Relaxed surfaces of Cr2Mo3O12 (Pbcn)

Miller indices refer to the conventional cell with roughly a = 12.7 Å, b = 9.2 Å, c = 9.3 Å. A slab's termination, or an adsorbate's site, needn't be the most stable one. Unless it was free, the lattice is the bulk crystal's, which may come from another functional.

A (100) slab with H2O added as an adsorbate (8 Cr, 2 H, 12 Mo and 49 O atoms), relaxed in r2SCAN+U with the first 20 atoms held:
71
Lattice="9.2237 0 0 0 9.3012 0 0 0 27.0714" pbc="T T F"
O 7.603 4.428 6.021
O 1.584 9.093 6.01
O 8.012 1.733 6.89
O 1.224 6.392 6.87
Mo 8.333 3.478 7.213
O 0.891 3.735 7.226
Mo 0.887 8.131 7.21
O 8.328 8.376 7.26
Cr 7.007 0.35 7.709
Cr 2.209 5.001 7.7
O 5.471 1.565 7.797
O 3.755 6.204 7.802
O 3.437 3.55 8.133
O 5.763 8.212 8.124
O 7.673 3.911 8.812
O 1.575 8.562 8.798
Mo 4.406 2.344 8.971
Mo 4.815 6.995 8.972
O 7.524 0.657 9.491
O 1.669 5.314 9.475
O 5.861 5.811 9.748
O 3.384 1.151 9.765
O 5.412 3.118 10.198
O 3.811 7.753 10.213
Cr 6.909 4.355 10.528
Cr 2.317 9.002 10.536
O 0.824 0.944 10.869
O 8.391 5.599 10.89
Mo 8.304 1.16 11.005
Mo 0.913 5.809 11.003
O 7.948 2.859 11.317
O 1.265 7.509 11.314
O 3.031 0.135 12.315
O 7.671 0.147 12.289
O 1.558 4.791 12.278
O 6.153 4.797 12.282
O 3.332 2.843 13.282
O 5.869 7.509 13.255
Mo 3.675 1.14 13.606
Mo 5.522 5.809 13.567
O 5.423 0.926 13.71
O 3.779 5.59 13.699
Cr 2.292 4.342 14.035
Cr 6.921 9 14.038
O 0.784 3.115 14.346
O 8.412 7.747 14.344
O 7.982 1.146 14.811
O 1.234 5.797 14.799
O 2.929 0.665 15.141
O 6.296 5.318 15.091
Mo 9.01 2.346 15.584
Mo 0.2 6.988 15.575
O 3.033 3.918 15.776
O 6.202 8.556 15.777
O 8.046 3.555 16.43
O 1.159 8.191 16.416
O 0.851 1.588 16.762
O 8.377 6.205 16.769
Cr 6.832 5.006 16.862
Cr 2.351 0.335 16.972
O 5.498 3.749 17.339
O 3.736 8.351 17.319
Mo 3.717 3.501 17.364
Mo 5.515 8.13 17.362
O 3.406 1.766 17.727
O 5.857 6.394 17.715
O 3.002 4.466 18.563
O 6.187 9.102 18.576
O 1.749 9.295 18.923
H 2.092 8.428 19.179
H 2.251 0.64 19.439

A (100) slab with H2O added as an adsorbate (8 Cr, 2 H, 12 Mo and 49 O atoms), relaxed in r2SCAN+U with the first 20 atoms held:
71
Lattice="9.2237 0 0 0 9.3012 0 0 0 27.0714" pbc="T T F"
O 7.603 4.428 6.021
O 1.584 9.093 6.01
O 8.012 1.733 6.89
O 1.224 6.392 6.87
Mo 8.333 3.478 7.213
O 0.891 3.735 7.226
Mo 0.887 8.131 7.21
O 8.328 8.376 7.26
Cr 7.007 0.35 7.709
Cr 2.209 5.001 7.7
O 5.471 1.565 7.797
O 3.755 6.204 7.802
O 3.437 3.55 8.133
O 5.763 8.212 8.124
O 7.673 3.911 8.812
O 1.575 8.562 8.798
Mo 4.406 2.344 8.971
Mo 4.815 6.995 8.972
O 7.524 0.657 9.491
O 1.669 5.314 9.475
O 5.861 5.812 9.749
O 3.383 1.152 9.766
O 5.411 3.12 10.198
O 3.811 7.754 10.213
Cr 6.909 4.355 10.529
Cr 2.317 9.001 10.536
O 0.82 0.938 10.877
O 8.393 5.598 10.89
Mo 8.3 1.157 11.007
Mo 0.914 5.808 11.003
O 7.946 2.857 11.318
O 1.267 7.507 11.314
O 3.04 0.131 12.312
O 7.656 0.144 12.286
O 1.559 4.788 12.277
O 6.16 4.805 12.285
O 3.327 2.841 13.278
O 5.852 7.514 13.273
Mo 3.676 1.14 13.604
Mo 5.519 5.809 13.572
O 5.425 0.929 13.731
O 3.779 5.582 13.695
Cr 2.292 4.339 14.035
Cr 6.921 8.997 14.043
O 8.403 7.724 14.326
O 0.773 3.131 14.356
O 8.009 1.13 14.804
O 1.248 5.807 14.794
O 2.917 0.671 15.131
O 6.282 5.317 15.101
Mo 9.009 2.344 15.59
Mo 0.195 6.982 15.564
O 3.026 3.906 15.778
O 6.238 8.564 15.799
O 8.017 3.532 16.433
O 1.137 8.203 16.405
O 0.858 1.596 16.769
O 8.384 6.181 16.756
Cr 6.825 5.002 16.869
Cr 2.348 0.327 16.961
O 3.731 8.331 17.268
Mo 3.702 3.486 17.368
O 5.478 3.762 17.356
Mo 5.511 8.132 17.364
O 3.414 1.744 17.723
O 5.874 6.402 17.731
O 2.969 4.439 18.566
O 6.134 9.114 18.595
O 1.76 9.276 18.913
H 2.015 8.376 19.154
H 2.311 0.566 19.445

A (100) slab with NH3 added as an adsorbate (8 Cr, 3 H, 12 Mo, 1 N and 48 O atoms), relaxed in r2SCAN+U with the first 20 atoms held:
72
Lattice="9.2237 0 0 0 9.3012 0 0 0 27.0714" pbc="T T F"
O 7.603 4.428 6.021
O 1.584 9.093 6.01
O 8.012 1.733 6.89
O 1.224 6.392 6.87
Mo 8.333 3.478 7.213
O 0.891 3.735 7.226
Mo 0.887 8.131 7.21
O 8.328 8.376 7.26
Cr 7.007 0.35 7.709
Cr 2.209 5.001 7.7
O 5.471 1.565 7.797
O 3.755 6.204 7.802
O 3.437 3.55 8.133
O 5.763 8.212 8.124
O 7.673 3.911 8.812
O 1.575 8.562 8.798
Mo 4.406 2.344 8.971
Mo 4.815 6.995 8.972
O 7.524 0.657 9.491
O 1.669 5.314 9.475
O 5.861 5.811 9.748
O 3.385 1.151 9.767
O 5.413 3.119 10.197
O 3.811 7.753 10.214
Cr 6.909 4.355 10.528
Cr 2.317 9.002 10.538
O 0.824 0.944 10.869
O 8.391 5.599 10.891
Mo 8.304 1.161 11.004
Mo 0.913 5.808 11.003
O 7.949 2.86 11.317
O 1.265 7.507 11.315
O 3.027 0.133 12.319
O 7.67 0.147 12.288
O 1.558 4.787 12.277
O 6.153 4.797 12.281
O 3.332 2.843 13.284
O 5.867 7.51 13.251
Mo 3.674 1.139 13.61
Mo 5.52 5.811 13.564
O 5.424 0.924 13.71
O 3.778 5.591 13.695
Cr 2.295 4.34 14.034
Cr 6.918 9 14.034
O 8.411 7.746 14.338
O 0.789 3.109 14.354
O 7.98 1.146 14.812
O 1.234 5.796 14.794
O 2.937 0.67 15.146
O 6.295 5.323 15.089
Mo 9.007 2.345 15.587
Mo 0.201 6.988 15.568
O 3.034 3.93 15.778
O 6.205 8.551 15.774
O 8.041 3.556 16.428
O 1.159 8.191 16.412
O 0.829 1.58 16.782
O 8.38 6.209 16.77
Cr 6.83 5.012 16.859
Cr 2.348 0.336 17.007
Mo 3.715 3.512 17.367
O 5.499 3.762 17.354
Mo 5.537 8.142 17.37
O 3.765 8.384 17.355
O 3.412 1.781 17.718
O 5.86 6.402 17.717
O 2.985 4.467 18.569
O 6.268 9.102 18.568
N 1.657 9.264 18.933
H 0.673 0.188 19.029
H 1.792 8.287 19.165
H 2.187 0.529 19.587

A (100) slab with NH3 added as an adsorbate (8 Cr, 3 H, 12 Mo, 1 N and 48 O atoms), relaxed in r2SCAN+U with the first 20 atoms held:
72
Lattice="9.2237 0 0 0 9.3012 0 0 0 27.0714" pbc="T T F"
O 7.603 4.428 6.021
O 1.584 9.093 6.01
O 8.012 1.733 6.89
O 1.224 6.392 6.87
Mo 8.333 3.478 7.213
O 0.891 3.735 7.226
Mo 0.887 8.131 7.21
O 8.328 8.376 7.26
Cr 7.007 0.35 7.709
Cr 2.209 5.001 7.7
O 5.471 1.565 7.797
O 3.755 6.204 7.802
O 3.437 3.55 8.133
O 5.763 8.212 8.124
O 7.673 3.911 8.812
O 1.575 8.562 8.798
Mo 4.406 2.344 8.971
Mo 4.815 6.995 8.972
O 7.524 0.657 9.491
O 1.669 5.314 9.475
O 5.86 5.812 9.749
O 3.385 1.152 9.769
O 5.412 3.12 10.197
O 3.812 7.754 10.214
Cr 6.909 4.356 10.528
Cr 2.318 9.001 10.54
O 0.823 0.942 10.87
O 8.39 5.602 10.886
Mo 8.304 1.161 11.003
Mo 0.912 5.807 11.002
O 7.95 2.86 11.316
O 1.269 7.504 11.317
O 3.026 0.133 12.322
O 7.667 0.145 12.282
O 1.55 4.778 12.273
O 6.16 4.8 12.286
O 5.862 7.514 13.249
O 3.339 2.849 13.275
Mo 3.678 1.145 13.608
Mo 5.515 5.815 13.562
O 5.429 0.926 13.712
O 3.771 5.598 13.673
Cr 2.3 4.34 14.026
Cr 6.919 8.999 14.028
O 8.41 7.738 14.324
O 0.797 3.109 14.363
O 7.991 1.14 14.801
O 1.235 5.796 14.783
O 2.943 0.692 15.146
O 6.268 5.331 15.099
Mo 9.004 2.344 15.585
Mo 0.204 6.988 15.555
O 3.048 3.94 15.769
O 6.217 8.55 15.773
O 8.022 3.551 16.413
O 1.169 8.197 16.386
O 0.819 1.577 16.786
O 8.384 6.205 16.757
Cr 6.824 5.017 16.861
Cr 2.344 0.342 17.003
Mo 3.708 3.523 17.368
O 5.492 3.772 17.371
Mo 5.546 8.153 17.37
O 3.775 8.407 17.352
O 3.387 1.796 17.729
O 5.869 6.414 17.725
O 2.971 4.491 18.554
O 6.283 9.115 18.561
N 1.641 9.246 18.92
H 0.635 0.061 18.984
H 1.876 8.294 19.18
H 2.082 0.578 19.578

A (100) slab (8 Cr, 12 Mo and 48 O atoms), relaxed in r2SCAN+U with the first 20 atoms held:
68
Lattice="9.2237 0 0 0 9.3012 0 0 0 27.0714" pbc="T T F"
O 7.603 4.428 6.021
O 1.584 9.093 6.01
O 8.012 1.733 6.89
O 1.224 6.392 6.87
Mo 8.333 3.478 7.213
O 0.891 3.735 7.226
Mo 0.887 8.131 7.21
O 8.328 8.376 7.26
Cr 7.007 0.35 7.709
Cr 2.209 5.001 7.7
O 5.471 1.565 7.797
O 3.755 6.204 7.802
O 3.437 3.55 8.133
O 5.763 8.212 8.124
O 7.673 3.911 8.812
O 1.575 8.562 8.798
Mo 4.406 2.344 8.971
Mo 4.815 6.995 8.972
O 7.524 0.657 9.491
O 1.669 5.314 9.475
O 3.382 1.151 9.76
O 5.858 5.811 9.752
O 5.411 3.118 10.2
O 3.81 7.755 10.21
Cr 6.91 4.356 10.532
Cr 2.316 9.003 10.529
O 0.825 0.947 10.865
O 8.392 5.602 10.884
Mo 8.306 1.16 11.004
Mo 0.913 5.812 11.003
O 7.948 2.858 11.317
O 1.268 7.511 11.312
O 3.053 0.146 12.292
O 7.682 0.147 12.293
O 1.548 4.796 12.286
O 6.164 4.802 12.29
O 3.338 2.857 13.259
O 5.882 7.511 13.262
Mo 3.69 1.158 13.577
Mo 5.528 5.813 13.575
O 5.434 0.94 13.698
O 3.783 5.596 13.692
Cr 2.296 4.351 14.043
Cr 6.929 9.002 14.045
O 0.797 3.115 14.377
O 8.427 7.761 14.37
O 7.982 1.157 14.816
O 1.246 5.808 14.82
O 2.922 0.675 15.105
O 6.289 5.324 15.105
Mo 9.008 2.349 15.604
Mo 0.213 6.998 15.602
O 3.053 3.912 15.764
O 6.178 8.564 15.769
O 8.037 3.556 16.439
O 1.173 8.21 16.443
O 0.84 1.564 16.782
O 8.377 6.209 16.774
Cr 2.394 0.367 16.884
Cr 6.821 5.016 16.883
Mo 3.707 3.503 17.37
O 5.489 3.763 17.363
Mo 5.51 8.155 17.37
O 3.728 8.412 17.351
O 3.372 1.763 17.712
O 5.847 6.416 17.711
O 2.967 4.47 18.542
O 6.24 9.12 18.549
